Relaxed surfaces of MnAlGa (P4/nmm)

Miller indices refer to the conventional cell with roughly a = 4.0 Å, c = 5.9 Å. A slab's termination, or an adsorbate's site, needn't be the most stable one. Unless it was free, the lattice is the bulk crystal's, which may come from another functional.

A (001) slab (4 Al, 4 Ga and 4 Mn atoms), relaxed in r2SCAN:
12
Lattice="3.8115 0 0 0 3.8115 0 0 0 24.0894" pbc="T T F"
Ga 0.953 0.953 7.208
Al 2.859 2.859 7.167
Mn 2.859 0.953 8.95
Mn 0.953 2.859 8.95
Ga 2.859 2.859 10.706
Al 0.953 0.953 10.802
Al 2.859 2.859 13.287
Ga 0.953 0.953 13.384
Mn 2.859 0.953 15.139
Mn 0.953 2.859 15.139
Al 0.953 0.953 16.924
Ga 2.859 2.859 16.88
